Relaxed surfaces of ScZr2N2 (Immm)

Miller indices refer to the conventional cell with roughly a = 3.3 Å, b = 4.6 Å, c = 9.8 Å. A slab's termination, or an adsorbate's site, needn't be the most stable one. Unless it was free, the lattice is the bulk crystal's, which may come from another functional.

A (103) slab (8 N, 4 Sc and 8 Zr atoms), relaxed in RPBE:
20
Lattice="4.5643 0 0 -2.2821 6.9921 0 0 0 22.1978" pbc="T T F"
N 2.282 6.926 7.486
Zr 0 2.12 7.62
N 2.282 2.277 7.575
Zr 2.282 0.074 7.735
Sc 2.282 4.583 7.736
Zr 2.282 6.921 9.833
N 2.282 4.596 9.904
Sc 2.282 2.281 9.965
Zr 0 4.738 10.023
N 0 6.98 9.956
Sc 2.282 0.005 12.233
N 2.282 2.298 12.242
Zr 2.282 4.539 12.175
N 0 4.682 12.294
Zr 0 2.357 12.365
Zr 2.282 2.211 14.463
Sc 0 4.695 14.462
N 2.282 0.009 14.623
Zr 0 0.166 14.578
N 0 2.352 14.712

A (103) slab with H added as an adsorbate (1 H, 16 N, 8 Sc and 16 Zr atoms), relaxed in RPBE with the first 20 atoms held:
41
Lattice="2.2821 6.9921 0 -9.1285 0 0 0 0 22.1978" pbc="T T F"
N -6.846 6.926 6.236
N -2.282 6.926 6.236
N -6.846 2.277 6.325
N -2.282 2.277 6.325
Zr -4.564 2.12 6.37
Zr 0 2.12 6.37
Zr -6.846 0.074 6.485
Zr -2.282 0.074 6.485
Sc -6.846 4.583 6.486
Sc -2.282 4.583 6.486
Zr -6.846 6.921 8.583
Zr -2.282 6.921 8.583
Sc -6.846 2.281 8.715
Sc -2.282 2.281 8.715
N -6.846 4.596 8.654
N -2.282 4.596 8.654
N -4.564 6.98 8.706
N 0 6.98 8.706
Zr -4.564 4.738 8.773
Zr 0 4.738 8.773
Zr -2.282 4.544 10.923
Zr -6.847 4.551 10.911
Sc -6.852 0.004 10.981
Sc -2.279 0.004 10.984
N -6.846 2.298 10.989
N -2.282 2.298 10.99
N -4.563 4.682 11.043
N 0 4.681 11.045
Zr -4.563 2.36 11.111
Zr -0.003 2.36 11.112
Zr -6.841 2.201 13.208
Zr -2.289 2.218 13.216
H -6.847 4.545 13.165
Sc -4.54 4.699 13.205
Sc -0.025 4.692 13.208
Zr -4.564 0.168 13.339
Zr -0.001 0.188 13.338
N -6.849 0.003 13.384
N -2.277 0.008 13.386
N -4.566 2.36 13.463
N 0.003 2.36 13.46

A (103) slab with OH added as an adsorbate (1 H, 16 N, 1 O, 8 Sc and 16 Zr atoms), relaxed in RPBE with the first 20 atoms held:
42
Lattice="2.2821 6.9921 0 -9.1285 0 0 0 0 22.1978" pbc="T T F"
N -6.846 6.926 6.236
N -2.282 6.926 6.236
N -6.846 2.277 6.325
N -2.282 2.277 6.325
Zr -4.564 2.12 6.37
Zr 0 2.12 6.37
Zr -6.846 0.074 6.485
Zr -2.282 0.074 6.485
Sc -6.846 4.583 6.486
Sc -2.282 4.583 6.486
Zr -6.846 6.921 8.583
Zr -2.282 6.921 8.583
Sc -6.846 2.281 8.715
Sc -2.282 2.281 8.715
N -6.846 4.596 8.654
N -2.282 4.596 8.654
N -4.564 6.98 8.706
N 0 6.98 8.706
Zr -4.564 4.738 8.773
Zr 0 4.738 8.773
Zr -6.847 4.539 10.93
Zr -2.281 4.52 10.87
Sc -2.323 0 11
N -6.843 2.298 11.012
N -2.286 2.284 10.996
N 0 4.677 11.05
Sc -4.527 6.991 11.003
Zr -4.565 2.382 11.143
Zr 0 2.36 11.139
N -4.562 4.681 11.051
Zr -6.847 2.216 13.232
Zr -2.281 2.232 13.242
Zr -0.003 0.156 13.344
Sc -4.439 4.701 13.261
Sc -0.116 4.698 13.255
N -6.844 0.016 13.4
N -2.284 0.021 13.382
Zr -4.561 0.152 13.415
N -4.558 2.341 13.475
N -0.003 2.337 13.479
O -2.269 4.743 14.375
H -2.261 4.709 15.354

A (103) slab with OH added as an adsorbate (1 H, 16 N, 1 O, 8 Sc and 16 Zr atoms), relaxed in RPBE with the first 20 atoms held:
42
Lattice="2.2821 6.9921 0 -9.1285 0 0 0 0 22.1978" pbc="T T F"
N -6.846 6.926 6.236
N -2.282 6.926 6.236
N -6.846 2.277 6.325
N -2.282 2.277 6.325
Zr -4.564 2.12 6.37
Zr 0 2.12 6.37
Zr -6.846 0.074 6.485
Zr -2.282 0.074 6.485
Sc -6.846 4.583 6.486
Sc -2.282 4.583 6.486
Zr -6.846 6.921 8.583
Zr -2.282 6.921 8.583
Sc -6.846 2.281 8.715
Sc -2.282 2.281 8.715
N -6.846 4.596 8.654
N -2.282 4.596 8.654
N -4.564 6.98 8.706
N 0 6.98 8.706
Zr -4.564 4.738 8.773
Zr 0 4.738 8.773
Zr -6.846 4.546 10.927
Zr -2.283 4.536 10.917
N -6.858 2.283 11.006
N -2.27 2.279 11.005
Sc -4.578 6.984 10.98
Sc 0.014 6.978 10.989
Zr -4.56 2.363 11.113
Zr -0.005 2.394 11.104
N -4.57 4.69 11.054
N 0.005 4.687 11.055
Zr -6.834 2.193 13.192
Zr -2.296 2.2 13.205
Sc -4.561 4.69 13.211
Sc -0.005 4.697 13.207
N -6.83 0.005 13.329
Zr -4.562 0.152 13.313
N -2.304 0.008 13.357
N 0.003 2.328 13.407
N -4.568 2.349 13.459
Zr -0.003 0.119 13.661
O -6.826 6.551 15.577
H 1.806 6.307 16.368
